Relaxed crystal structures

SrSb3 (C2/m), relaxed in r2SCAN+rVV10:
{"group": "C2/m", "cell": {"a": 10.292, "b": 8.443, "c": 6.372, "beta": 111.78}, "sites": [["Sr", "4i", 0.1631, 0.5, 0.3192], ["Sb", "4i", 0.0206, 0, 0.2333], ["Sb", "8j", 0.8622, 0.2811, 0.2111]]}

SrAs3 (C2/m), relaxed in r2SCAN+rVV10:
{"group": "C2/m", "cell": {"a": 10.086, "b": 7.737, "c": 5.858, "beta": 111.59}, "sites": [["Sr", "4i", 0.185, 0.5, 0.7531], ["As", "4i", 0.0431, 0, 0.7214], ["As", "8j", 0.925, 0.268, 0.7779]]}

SrPb3 (Pm-3m), relaxed in r2SCAN+rVV10:
{"group": "Pm-3m", "cell": {"a": 4.966}, "sites": [["Sr", "1a", 0, 0, 0], ["Pb", "3c", 0, 0.5, 0.5]]}

SrGa3 (Cmcm), relaxed in r2SCAN+rVV10:
{"group": "Cmcm", "cell": {"a": 4.491, "b": 18.196, "c": 4.34}, "sites": [["Sr", "4c", 0, 0.1064, 0.25], ["Ga", "4c", 0, 0.3297, 0.25], ["Ga", "4c", 0, 0.4683, 0.25], ["Ga", "4c", 0, 0.7507, 0.25]]}

SrSn3 (Pm-3m), relaxed in r2SCAN+rVV10:
{"group": "Pm-3m", "cell": {"a": 4.816}, "sites": [["Sr", "1a", 0, 0, 0], ["Sn", "3c", 0, 0.5, 0.5]]}
